Relaxed structures: Fm-3m Pt(111) on R-3m Tl2O(0001)

7 cells of Pt(111) on 4 of Tl2O(0001), with [3-1-2] along [1-210]; the film is strained by −4.6% and −4.6% in the plane and +6.1% along its normal. The learned potential PET-MAD placed the film on the substrate, for up to three pairs of terminations. DFT then relaxed up to 6 Å on each side of the interface, with the rest of the substrate held and the rest of the film rigid, and the same atoms of each slab alone.

The interface (O16Pt42Tl32), relaxed in r2SCAN+rVV10:
90
Lattice="7.025 0 0 -3.5125 6.0838 0 0 0 50.4" pbc="T T F"
Tl 1.756 1.011 6.861
Tl 5.268 1.011 6.861
Tl 0 4.053 6.861
Tl 3.512 4.053 6.861
O 1.75 3.038 8.368
O 5.263 3.038 8.368
O -0.006 6.08 8.368
O 3.507 6.08 8.368
Tl 0 2.027 9.883
Tl 3.513 2.027 9.883
Tl -1.756 5.069 9.883
Tl 1.756 5.069 9.883
Tl 0 0 13.224
Tl 3.512 0 13.224
Tl -1.756 3.042 13.224
Tl 1.756 3.042 13.224
O 0 2.028 14.74
O 3.513 2.028 14.74
O -1.756 5.07 14.74
O 1.756 5.07 14.74
Tl 1.756 1.014 16.249
Tl 5.269 1.014 16.249
Tl 0 4.056 16.249
Tl 3.513 4.056 16.249
Tl 0 0 19.597
Tl 3.513 0 19.597
Tl -1.756 3.042 19.597
Tl 1.756 3.042 19.597
O 0 2.028 21.107
O 3.513 2.028 21.107
O -1.756 5.07 21.107
O 1.756 5.07 21.107
Tl 1.756 1.014 22.622
Tl 5.269 1.014 22.622
Tl 0 4.056 22.622
Tl 3.513 4.056 22.622
Tl 0.004 2.029 25.878
Tl 3.503 2.019 25.908
Tl -1.736 5.067 25.907
Tl 1.758 5.097 25.907
O 3.517 4.063 27.387
O 1.687 0.994 27.459
O 5.296 1.095 27.459
O 0.059 4.003 27.46
Tl 0.04 0.011 28.887
Tl 5.268 3.005 28.88
Tl 1.744 3.072 28.866
Tl -0.004 6.075 28.943
Pt -0.113 1.969 31.255
Pt 1.891 0.226 31.374
Pt 4.403 1.096 31.408
Pt 0.392 4.572 31.399
Pt 2.9 5.449 31.444
Pt 2.393 2.827 31.467
Pt -2.121 3.703 31.466
Pt 0.851 1.061 33.835
Pt 5.368 0.19 33.871
Pt 3.362 1.926 33.877
Pt -1.143 2.788 33.863
Pt 1.351 3.668 33.884
Pt 3.869 4.533 33.876
Pt -0.653 5.404 33.877
Pt 1.839 0.17 36.289
Pt 4.349 1.039 36.285
Pt -0.164 1.908 36.277
Pt 2.342 2.777 36.293
Pt 4.852 3.647 36.294
Pt 0.334 4.515 36.299
Pt 2.844 5.386 36.281
Pt 5.286 0.093 38.716
Pt 0.77 0.962 38.716
Pt 3.279 1.831 38.716
Pt -1.237 2.7 38.716
Pt 1.272 3.569 38.716
Pt 3.781 4.439 38.716
Pt -0.735 5.308 38.716
Pt 3.786 0.378 41.116
Pt 6.295 1.247 41.116
Pt 1.779 2.116 41.116
Pt 4.288 2.985 41.116
Pt -0.229 3.854 41.116
Pt 2.28 4.723 41.116
Pt -2.236 5.592 41.116
Pt 2.278 0.663 43.571
Pt 4.787 1.532 43.571
Pt 0.271 2.402 43.571
Pt 2.78 3.271 43.571
Pt -1.736 4.14 43.571
Pt 0.773 5.009 43.571
Pt 3.282 5.878 43.571

The strained slab of Fm-3m Pt(111) alone (Pt42), relaxed in r2SCAN+rVV10:
42
Lattice="7.025 0 0 -3.5125 6.0838 0 0 0 25.6" pbc="T T F"
Pt 6.615 0.048 6.763
Pt 2.099 0.917 6.763
Pt 4.608 1.786 6.763
Pt 0.092 2.655 6.763
Pt 2.601 3.525 6.763
Pt -1.915 4.394 6.763
Pt 0.594 5.263 6.763
Pt 0.806 0.681 9.198
Pt 3.315 1.55 9.198
Pt -1.201 2.419 9.198
Pt 1.308 3.288 9.198
Pt 3.817 4.157 9.198
Pt -0.699 5.026 9.198
Pt 1.81 5.895 9.198
Pt 6.566 0.331 11.608
Pt 2.05 1.2 11.608
Pt 4.559 2.07 11.609
Pt 0.043 2.939 11.608
Pt 2.552 3.808 11.608
Pt -1.964 4.677 11.608
Pt 0.545 5.546 11.608
Pt 5.26 0.057 14.023
Pt 0.744 0.926 14.023
Pt 3.253 1.795 14.023
Pt -1.263 2.664 14.023
Pt 1.246 3.534 14.023
Pt 3.755 4.403 14.023
Pt -0.761 5.272 14.023
Pt 3.76 0.342 16.423
Pt 6.269 1.211 16.423
Pt 1.753 2.08 16.423
Pt 4.262 2.949 16.423
Pt -0.254 3.818 16.423
Pt 2.255 4.687 16.423
Pt -2.261 5.557 16.423
Pt 2.253 0.628 18.877
Pt 4.761 1.497 18.877
Pt 0.245 2.366 18.877
Pt 2.754 3.235 18.877
Pt -1.762 4.104 18.877
Pt 0.747 4.973 18.877
Pt 3.256 5.842 18.877

The interface (O16Pt42Tl32), relaxed in r2SCAN+rVV10:
90
Lattice="7.025 0 0 -3.5125 6.0838 0 0 0 50.4" pbc="T T F"
Tl 1.757 1.016 6.791
Tl 5.27 1.016 6.791
Tl 0.001 4.058 6.791
Tl 3.513 4.058 6.791
O 3.508 0.001 8.297
O 7.02 0.001 8.297
O 1.752 3.043 8.297
O 5.264 3.043 8.297
Tl 0.001 2.033 9.815
Tl 3.514 2.033 9.815
Tl -1.755 5.074 9.815
Tl 1.757 5.074 9.815
Tl 1.756 1.014 13.247
Tl 5.269 1.014 13.247
Tl 0 4.056 13.247
Tl 3.513 4.056 13.247
O 0 0 14.757
O 3.512 0 14.757
O -1.756 3.042 14.757
O 1.756 3.042 14.757
Tl 0 2.028 16.272
Tl 3.513 2.028 16.272
Tl -1.756 5.07 16.272
Tl 1.756 5.07 16.272
Tl 0 0 19.608
Tl 3.512 0 19.608
Tl -1.756 3.042 19.608
Tl 1.756 3.042 19.608
O 0 2.028 21.123
O 3.513 2.028 21.123
O -1.756 5.07 21.123
O 1.756 5.07 21.123
Tl 1.756 1.014 22.633
Tl 5.269 1.014 22.633
Tl 0 4.056 22.633
Tl 3.513 4.056 22.633
Tl 0.016 6.075 25.945
Tl 1.787 3.025 25.973
Tl -1.746 3.057 25.976
Tl 3.508 6.06 25.975
O 0.012 2.022 27.433
O 3.584 1.962 27.519
O 1.692 5.032 27.508
O -1.712 5.136 27.508
Tl 1.764 0.96 28.935
Tl 5.268 1.031 28.944
Tl 3.521 4.029 29.013
Tl 0.054 4.055 28.957
Pt -0.057 5.946 31.332
Pt 5.962 0.722 31.54
Pt 1.45 1.596 31.537
Pt 3.961 2.465 31.461
Pt -0.556 3.343 31.516
Pt 1.949 4.203 31.454
Pt -2.565 5.072 31.485
Pt 2.439 0.695 33.932
Pt 2.93 3.309 33.949
Pt -1.587 4.18 33.944
Pt 0.921 5.051 33.912
Pt 4.933 1.575 33.958
Pt 0.426 2.44 33.951
Pt 3.431 5.917 33.953
Pt -0.09 5.906 36.35
Pt 5.93 0.692 36.369
Pt 1.415 1.561 36.366
Pt 3.921 2.429 36.371
Pt -0.593 3.3 36.356
Pt 1.914 4.168 36.364
Pt -2.601 5.037 36.358
Pt 2.358 0.625 38.789
Pt 4.867 1.495 38.789
Pt 0.351 2.364 38.789
Pt 2.86 3.233 38.789
Pt -1.656 4.102 38.789
Pt 0.853 4.971 38.789
Pt 3.362 5.84 38.789
Pt 5.374 0.041 41.189
Pt 0.858 0.91 41.189
Pt 3.367 1.779 41.189
Pt -1.149 2.648 41.189
Pt 1.36 3.518 41.189
Pt 3.869 4.387 41.189
Pt -0.647 5.256 41.189
Pt 3.867 0.327 43.644
Pt -0.649 1.196 43.644
Pt 1.859 2.065 43.644
Pt 4.368 2.934 43.644
Pt -0.148 3.803 43.644
Pt 2.361 4.672 43.644
Pt -2.155 5.542 43.644
